Relaxed point defects in PbZrO3 (Pbam)

Each is one defect in a periodic cell, named by the atoms that it adds and removes. Nearby atoms may have rearranged, and its site needn't be the most stable one. Unless it was free, the lattice is the bulk crystal's, which may come from another functional.

Mn in place of one Zr atom (MnO48Pb16Zr15, charge +3, atomic moments summing to 2 μB), relaxed in r2SCAN:
80
Lattice="-5.9167 0 8.221 5.9167 0 8.221 0 11.8255 0" pbc="T T T"
O 0.217 3.076 1.741
O -0.132 8.934 1.797
Mn 1.393 4.505 2.033
Zr -1.417 7.338 2.026
O 0.022 5.781 2.159
O 0.025 0.065 2.365
O 1.529 4.094 3.949
Pb -1.664 4.381 3.884
Pb 1.173 1.482 4.044
O -1.351 1.878 4.099
Pb 1.707 7.429 4.116
O -1.612 7.682 4.119
O 1.322 9.998 4.098
Pb -1.163 10.253 4.213
O 3.323 5.535 5.539
O 0.09 0.09 5.859
O -2.798 5.789 5.975
O 0.278 6.093 6.012
O -2.844 11.698 5.997
O 3.099 11.726 5.956
Zr -1.545 1.464 6.15
Zr 4.412 1.53 6.187
Zr 1.47 4.39 6.167
Zr -1.339 7.29 6.174
Zr -4.409 10.397 6.176
Zr 1.568 10.369 6.16
O 2.658 8.578 6.334
O -0.301 9.104 6.314
O 0.067 2.948 6.386
O -3.256 8.612 6.429
O 2.946 2.905 6.526
O -2.933 2.97 6.558
Pb 1.245 1.537 8.12
O -1.256 1.181 8.241
O 4.692 1.208 8.227
Pb -1.742 4.359 8.172
O 1.652 4.81 8.202
O 4.133 7.042 8.17
Pb -4.079 7.291 8.208
Pb 1.755 7.442 8.243
Pb -1.206 10.276 8.174
O 1.178 10.617 8.226
O -4.744 10.68 8.212
Pb -4.686 1.684 8.281
Pb 4.348 4.328 8.258
O -1.697 7.038 8.253
Pb 4.703 10.251 8.26
O -4.218 4.874 8.403
O 0.243 2.753 10.019
O -3.152 8.666 10.002
O 2.892 8.812 10.031
O 3.164 3.143 10.108
O -2.84 3.221 10.117
O -0.109 8.875 10.079
Zr -1.496 1.442 10.244
Zr 4.345 1.416 10.268
Zr 1.411 4.432 10.261
Zr -1.441 7.394 10.325
Zr 1.532 10.299 10.302
Zr -4.388 10.375 10.254
O 2.856 0.087 10.442
O -2.957 0.025 10.502
O -3.135 5.856 10.643
O 2.881 5.96 10.558
O -0.391 5.542 10.746
O -0.062 0.027 10.75
Pb -2.052 4.398 11.938
Pb 1.295 1.43 12.204
O -1.399 2.314 12.335
O 1.644 4.107 12.346
O -1.701 7.753 12.325
O 1.402 9.959 12.346
Pb -1.239 10.365 12.443
Pb 1.834 7.425 12.466
O 0.054 0.113 13.919
Zr 1.468 4.437 14.319
O 0.257 6.124 14.349
Zr -1.377 7.348 14.347
O -0.289 9.08 14.548
O 0.069 2.988 14.793

Mn in place of one Zr atom (MnO48Pb16Zr15, charge +1, atomic moments summing to 2 μB), loosely relaxed in r2SCAN:
80
Lattice="-5.9167 0 8.221 5.9167 0 8.221 0 11.8255 0" pbc="T T T"
O -0.153 8.951 1.768
O 0.382 3.096 1.853
Zr -1.468 7.4 2.049
Mn 1.391 4.563 2.072
O 0.122 5.802 2.166
O 0.053 0.098 2.377
O 1.511 4.247 3.978
Pb -1.778 4.42 4.006
Pb 1.14 1.554 4.071
O -1.321 1.876 4.096
Pb 1.793 7.33 4.089
O -1.609 7.692 4.104
O 1.312 9.953 4.109
Pb -1.134 10.304 4.263
O 0.043 0.038 5.774
O 2.924 5.934 5.838
O -2.926 5.862 5.854
O -2.862 11.74 6.012
O 3.012 11.8 6.037
Zr 1.414 4.456 6.117
O 0.071 5.995 6.066
Zr -1.532 1.488 6.162
Zr 4.4 1.484 6.175
Zr -1.427 7.348 6.186
Zr -4.371 10.375 6.172
Zr 1.553 10.381 6.168
O 3.124 3.098 6.278
O -3.218 8.658 6.308
O -0.269 9.075 6.336
O 0.174 2.831 6.351
O 2.76 8.73 6.414
O -2.842 3.024 6.48
O -1.168 1.145 8.223
Pb 1.197 1.562 8.186
Pb 4.179 4.343 8.236
O 1.772 4.673 8.199
O 4.167 7.021 8.21
O -1.802 7.076 8.223
Pb 1.77 7.398 8.166
Pb 4.74 10.239 8.192
Pb -1.214 10.327 8.219
O -4.701 10.645 8.212
O 1.156 10.678 8.216
O 4.739 1.337 8.258
Pb -4.684 1.691 8.288
Pb -1.844 4.405 8.348
O -4.237 4.714 8.349
Pb -4.213 7.393 8.277
O 2.855 8.753 9.996
O -0.138 8.927 10.011
O 0.228 2.774 10.078
O 3.217 3.121 10.116
O -3.151 8.703 10.072
O -2.795 3.1 10.157
Zr -1.533 1.438 10.284
Zr 4.32 1.378 10.296
Zr 1.414 4.461 10.279
Zr -1.41 7.404 10.26
Zr 1.518 10.32 10.281
Zr -4.384 10.358 10.282
O 2.899 0.023 10.403
O -0.102 5.817 10.364
O -2.933 11.794 10.433
O -3.104 5.79 10.513
O 2.977 5.893 10.576
O -0.029 11.77 10.652
Pb -1.895 4.35 12.197
Pb 1.138 1.509 12.309
O -1.289 1.829 12.332
O 1.632 4.095 12.347
O -1.68 7.643 12.3
O 1.334 9.955 12.323
Pb -1.154 10.395 12.394
Pb 1.796 7.395 12.488
O 0.003 11.814 14.014
O 0.076 5.97 14.263
Zr 1.441 4.445 14.406
Zr -1.425 7.336 14.36
O 0.201 2.819 14.613
O -0.227 9.012 14.596

Mn in place of one Zr atom (MnO48Pb16Zr15, charge -1, atomic moments summing to 3.9 μB), loosely relaxed in r2SCAN:
80
Lattice="-5.9167 0 8.221 5.9167 0 8.221 0 11.8255 0" pbc="T T T"
O -0.169 8.987 1.806
O 0.282 2.901 1.925
Mn 1.444 4.458 2.058
Zr -1.462 7.422 2.052
O 0.006 0.027 2.411
O -0.137 5.921 2.369
Pb -1.588 4.535 3.852
Pb 1.16 1.621 3.963
O 1.553 4.185 4.027
Pb 1.66 7.176 3.992
O -1.3 1.829 4.108
O -1.709 7.764 4.129
O 1.323 9.979 4.11
Pb -1.117 10.426 4.152
O 0.018 11.82 5.812
O -2.972 5.889 5.874
O 0.004 5.934 5.942
O 2.905 5.937 5.852
O -2.866 11.754 6.007
Zr 1.425 4.455 6.139
Zr 1.554 10.372 6.135
O 3.028 11.783 6.05
Zr -1.518 1.494 6.15
Zr 4.41 1.485 6.16
Zr -1.434 7.364 6.171
Zr -4.351 10.383 6.189
O 3.108 3.07 6.316
O 0.169 2.833 6.374
O -3.199 8.679 6.393
O -0.189 8.994 6.418
O -2.871 2.987 6.492
O 2.816 8.779 6.503
O -1.134 1.13 8.218
O 4.725 1.247 8.235
Pb 1.237 1.547 8.15
Pb 4.197 4.417 8.16
O 1.759 4.686 8.206
O 4.139 6.996 8.232
O -1.793 7.056 8.216
Pb 1.753 7.477 8.195
Pb -1.182 10.291 8.191
Pb 4.725 10.292 8.174
O -4.707 10.634 8.221
O 1.168 10.707 8.222
Pb -4.654 1.759 8.276
Pb -1.843 4.378 8.302
O -4.237 4.609 8.328
Pb -4.188 7.365 8.266
O 2.798 8.794 9.947
O -3.134 8.721 10.037
O -0.138 8.924 10.011
O 0.314 2.708 10.083
O -2.619 3.076 10.142
O 3.239 3.189 10.13
Zr -1.482 1.388 10.266
Zr 4.386 1.481 10.264
Zr 1.416 4.46 10.283
Zr -1.433 7.392 10.273
Zr -4.374 10.35 10.28
Zr 1.546 10.37 10.279
O 2.93 0.07 10.415
O -0.162 5.765 10.359
O -2.952 11.816 10.43
O -3.123 5.883 10.519
O 2.873 5.961 10.654
O -0.009 11.749 10.698
Pb -1.858 4.344 12.124
Pb 1.172 1.544 12.288
O -1.266 1.831 12.332
O 1.476 4.089 12.344
O -1.625 7.64 12.312
O 1.372 9.955 12.333
Pb -1.119 10.349 12.429
Pb 1.791 7.411 12.454
O 0.012 11.803 14.024
O 0.021 5.934 14.348
Zr 1.443 4.448 14.364
Zr -1.46 7.348 14.361
O 0.166 2.83 14.648
O -0.219 9.01 14.57

Mn in place of one Zr atom (MnO48Pb16Zr15, charge -3, atomic moments summing to 4.2 μB), relaxed in r2SCAN:
80
Lattice="-5.9167 0 8.221 5.9167 0 8.221 0 11.8255 0" pbc="T T T"
O 0.151 2.725 1.842
O -0.283 9.104 1.819
Mn 1.354 4.473 2.049
O 0.233 6.273 2.048
Zr -1.456 7.395 2.043
O 0.019 0.003 2.454
Pb 1.134 1.777 3.883
Pb 1.679 7.216 3.855
O -1.333 1.843 4.107
O 1.103 4.227 4.131
O -1.563 7.637 4.112
O 1.279 9.96 4.107
Pb -1.141 10.405 4.074
Pb -1.708 4.475 4.178
O -2.917 5.877 5.824
O -0.06 11.757 5.842
O 2.949 5.936 5.872
O -2.979 0.019 5.973
O 2.987 11.798 6.035
Zr 1.467 4.447 6.105
Zr 1.545 10.348 6.121
Zr -1.497 1.464 6.175
Zr 4.361 1.464 6.17
O 0.011 5.918 6.204
Zr -1.422 7.364 6.2
O -3.128 8.736 6.216
Zr -4.369 10.353 6.197
O -2.79 3.051 6.436
O 2.856 8.811 6.387
O -0.14 8.953 6.441
O 0.174 2.812 6.472
O 3.045 2.978 6.563
Pb 1.679 7.338 8.144
Pb -1.187 10.299 8.138
O -1.222 1.082 8.226
O 4.743 1.093 8.216
Pb 1.278 1.616 8.201
O -4.136 4.774 8.185
O 1.798 4.804 8.245
O 4.136 7.098 8.213
O -1.823 7.159 8.234
Pb 4.679 10.274 8.156
O 1.188 10.641 8.215
O -4.7 10.658 8.227
Pb -4.714 1.633 8.258
Pb -1.845 4.351 8.327
Pb 4.092 4.422 8.326
Pb -4.307 7.23 8.345
O 0.161 2.858 9.939
O 3.027 2.96 9.966
O -2.75 3.009 10.137
O 2.676 8.649 10.138
O -0.299 9.144 10.052
O 0.251 6.185 10.203
O -3.254 8.636 10.178
Zr -1.493 1.399 10.268
Zr 4.358 1.45 10.26
Zr 1.381 4.471 10.326
Zr -1.39 7.393 10.269
Zr -4.397 10.347 10.283
Zr 1.519 10.345 10.251
O 3.034 11.706 10.444
O -2.908 11.751 10.419
O 3.159 5.727 10.55
O -2.827 5.897 10.636
O 0.096 0.05 10.672
Pb -1.746 4.318 12.118
O -1.273 1.783 12.343
O 1.688 4.081 12.329
O -1.46 7.75 12.321
O 1.273 9.959 12.33
Pb 1.179 1.426 12.425
Pb 1.823 7.515 12.417
Pb -1.15 10.274 12.355
O 0.023 -0.001 14.029
O 0.067 5.979 14.322
Zr -1.465 7.366 14.349
Zr 1.424 4.463 14.375
O 0.173 2.825 14.618
O -0.188 9.027 14.608

Mn in place of one Zr atom (MnO48Pb16Zr15, charge -2, atomic moments summing to 4.8 μB), loosely relaxed in r2SCAN:
80
Lattice="-5.9167 0 8.221 5.9167 0 8.221 0 11.8255 0" pbc="T T T"
O -0.127 8.944 1.764
O 0.243 2.672 1.902
Mn 1.334 4.484 2.008
Zr -1.431 7.398 2.063
O -0.11 5.931 2.357
O -0.079 11.734 2.403
Pb 1.172 1.668 3.886
Pb -1.699 4.523 3.969
Pb 1.707 7.2 4.033
O -1.334 1.798 4.113
O -1.66 7.793 4.121
O 1.324 9.979 4.113
O 1.638 4.062 4.156
Pb -1.144 10.44 4.166
O -2.917 5.878 5.739
O 2.943 5.933 5.812
O -0.009 11.792 5.853
O 0.024 5.938 5.967
O -2.896 11.767 6.014
Zr 1.549 10.371 6.14
O 3.027 11.772 6.058
Zr -1.513 1.484 6.152
Zr 4.396 1.479 6.157
Zr 1.424 4.435 6.164
Zr -1.429 7.368 6.166
Zr -4.368 10.37 6.188
O 0.151 2.841 6.433
O -3.197 8.679 6.382
O -0.182 8.987 6.426
O -2.843 3.007 6.455
O 3.101 3.037 6.47
O 2.792 8.757 6.465
O -1.164 1.124 8.226
O 4.729 1.142 8.22
Pb 1.228 1.525 8.174
Pb 4.187 4.382 8.2
O -4.13 4.802 8.164
O 1.805 4.77 8.233
O 4.147 7.019 8.225
O -1.779 7.062 8.211
Pb 1.763 7.464 8.209
Pb -1.187 10.285 8.198
Pb 4.712 10.296 8.217
O -4.725 10.692 8.219
O 1.184 10.699 8.221
Pb -4.692 1.615 8.252
Pb -1.86 4.369 8.268
Pb -4.183 7.338 8.282
O -3.094 8.781 10.025
O 2.794 8.776 9.992
O -0.148 8.982 10.001
O 0.273 2.743 10.081
O -2.661 3.097 10.098
O 3.209 3.141 10.056
Zr -1.519 1.416 10.264
Zr 4.388 1.46 10.264
Zr 1.418 4.454 10.279
Zr -1.427 7.394 10.286
Zr -4.391 10.338 10.287
Zr 1.526 10.353 10.281
O -3.029 0.055 10.406
O 2.885 0.056 10.434
O -0.061 5.851 10.385
O -2.986 5.994 10.633
O 2.916 5.938 10.674
O -0.025 11.779 10.673
Pb -1.935 4.397 12.098
Pb 1.165 1.487 12.265
O -1.332 1.808 12.332
O 1.609 4.054 12.313
O -1.569 7.759 12.334
O 1.335 9.977 12.34
Pb 1.797 7.39 12.413
Pb -1.135 10.34 12.424
O 0.032 0.012 14.022
O 0.076 5.994 14.269
Zr 1.432 4.443 14.362
Zr -1.441 7.361 14.364
O -0.23 9.046 14.597
O 0.14 2.862 14.655

Mn in place of one Zr atom (MnO48Pb16Zr15, atomic moments summing to 2.9 μB), loosely relaxed in r2SCAN:
80
Lattice="-5.9167 0 8.221 5.9167 0 8.221 0 11.8255 0" pbc="T T T"
O -0.123 8.922 1.765
O 0.27 2.997 1.891
Mn 1.452 4.468 2.068
Zr -1.381 7.321 2.055
O 0.078 5.799 2.155
O 0.013 0.048 2.385
Pb 1.126 1.597 4.017
O 1.536 4.227 3.98
Pb -1.738 4.404 3.971
O -1.332 1.865 4.103
Pb 1.754 7.256 4.063
O -1.602 7.669 4.1
O 1.319 9.979 4.111
Pb -1.124 10.325 4.257
O 0.032 0.032 5.806
O 2.949 5.907 5.799
O -2.923 5.86 5.877
O 0.068 5.978 6.039
O -2.864 11.74 5.993
O 3.035 11.776 6.04
Zr 1.427 4.451 6.146
Zr -1.536 1.485 6.16
Zr 4.399 1.487 6.169
Zr -1.417 7.348 6.186
Zr -4.369 10.373 6.19
Zr 1.56 10.376 6.155
O 3.105 3.074 6.28
O -3.204 8.668 6.293
O 0.162 2.844 6.354
O -0.255 9.062 6.351
O -2.847 3.026 6.468
O 2.772 8.735 6.458
O -1.191 1.169 8.229
O 4.713 1.3 8.241
Pb 1.183 1.561 8.186
Pb 4.211 4.35 8.245
O 1.761 4.683 8.199
O 4.17 7.01 8.215
O -1.784 7.065 8.223
Pb 1.79 7.444 8.238
Pb 4.729 10.231 8.225
Pb -1.192 10.313 8.223
O -4.705 10.631 8.215
O 1.168 10.684 8.219
Pb -4.689 1.751 8.307
Pb -1.841 4.413 8.315
Pb -4.197 7.362 8.318
O -4.243 4.64 8.352
O -3.123 8.734 10.046
O 2.868 8.775 9.998
O -0.127 8.935 10.009
O 0.186 2.802 10.06
O 3.184 3.129 10.118
O -2.87 3.128 10.165
Zr -1.545 1.447 10.289
Zr 4.349 1.422 10.279
Zr 1.406 4.463 10.274
Zr -1.418 7.405 10.275
Zr 1.545 10.327 10.279
Zr -4.381 10.358 10.285
O -2.964 0.007 10.43
O 2.9 0.053 10.408
O -0.096 5.832 10.376
O -3.088 5.852 10.505
O 2.964 5.904 10.57
O -0.038 11.8 10.64
Pb -1.874 4.398 12.223
Pb 1.145 1.48 12.291
O -1.301 1.842 12.321
O 1.61 4.106 12.339
O -1.66 7.658 12.308
O 1.331 9.97 12.318
Pb -1.143 10.376 12.407
Pb 1.827 7.423 12.474
O 0.022 0.007 13.984
O 0.07 5.974 14.28
Zr 1.439 4.446 14.374
Zr -1.435 7.349 14.365
O 0.168 2.849 14.623
O -0.24 9.031 14.576

Mn in place of one Zr atom (MnO48Pb16Zr15, charge +2, atomic moments summing to 1.1 μB), loosely relaxed in r2SCAN:
80
Lattice="-5.9167 0 8.221 5.9167 0 8.221 0 11.8255 0" pbc="T T T"
O -0.148 8.951 1.738
O 0.372 3.149 1.784
Mn 1.402 4.609 2.089
O 0.144 5.839 2.204
O 0.061 0.112 2.369
Pb 1.14 1.574 4.032
O 1.499 4.216 3.96
Pb -1.728 4.431 3.959
O -1.324 1.871 4.095
O -1.647 7.719 4.122
O 1.315 9.949 4.097
Pb 1.791 7.394 4.189
Pb -1.165 10.318 4.281
O 0.074 0.066 5.777
O 2.994 5.87 5.812
O -2.863 5.806 5.85
O -2.81 11.675 6.029
O 3.062 11.743 6.029
Zr 1.439 4.445 6.119
O 0.142 6.052 6.051
Zr -1.534 1.49 6.161
Zr 4.401 1.491 6.17
Zr -1.411 7.323 6.176
Zr -4.392 10.388 6.186
Zr 1.545 10.394 6.164
O 3.071 3.042 6.293
O 2.676 8.654 6.327
O -0.326 9.103 6.318
O 0.12 2.877 6.375
O -3.323 8.56 6.43
O -2.899 2.983 6.567
O -1.163 1.128 8.221
Pb 1.2 1.559 8.172
Pb 4.2 4.352 8.227
O 1.758 4.706 8.19
O -1.789 7.03 8.23
O 4.156 7.031 8.202
Pb 1.751 7.389 8.158
Pb -1.228 10.335 8.219
Pb 4.71 10.266 8.193
O 1.167 10.645 8.208
O -4.735 10.698 8.211
O 4.735 1.276 8.252
Pb -4.693 1.661 8.282
Pb -1.787 4.37 8.323
Pb -4.119 7.326 8.314
O -4.206 4.907 8.382
O -3.196 8.658 9.984
O 2.844 8.75 10.008
O -0.147 8.922 10.032
O 0.239 2.763 10.066
O -2.787 3.098 10.126
O 3.213 3.116 10.094
Zr -1.542 1.434 10.278
Zr 4.303 1.38 10.282
Zr 1.431 4.452 10.26
Zr -1.396 7.385 10.285
Zr 4.431 7.434 10.269
Zr 1.5 10.31 10.288
Zr -4.414 10.37 10.271
O 2.883 0.025 10.411
O -0.098 5.809 10.381
O -2.931 11.775 10.434
O -3.093 5.804 10.576
O 3.011 5.863 10.566
O -0.013 11.776 10.665
Pb 1.148 1.483 12.246
Pb -1.877 4.354 12.179
O -1.283 1.819 12.33
O 1.625 4.099 12.342
O -1.677 7.679 12.302
O 1.378 9.935 12.344
Pb -1.195 10.383 12.44
Pb 1.763 7.411 12.494
O 0.052 0.021 14.008
Zr 1.457 4.433 14.35
O 0.139 6.021 14.267
Zr -1.412 7.33 14.373
O -0.292 9.065 14.565
O 0.147 2.884 14.69
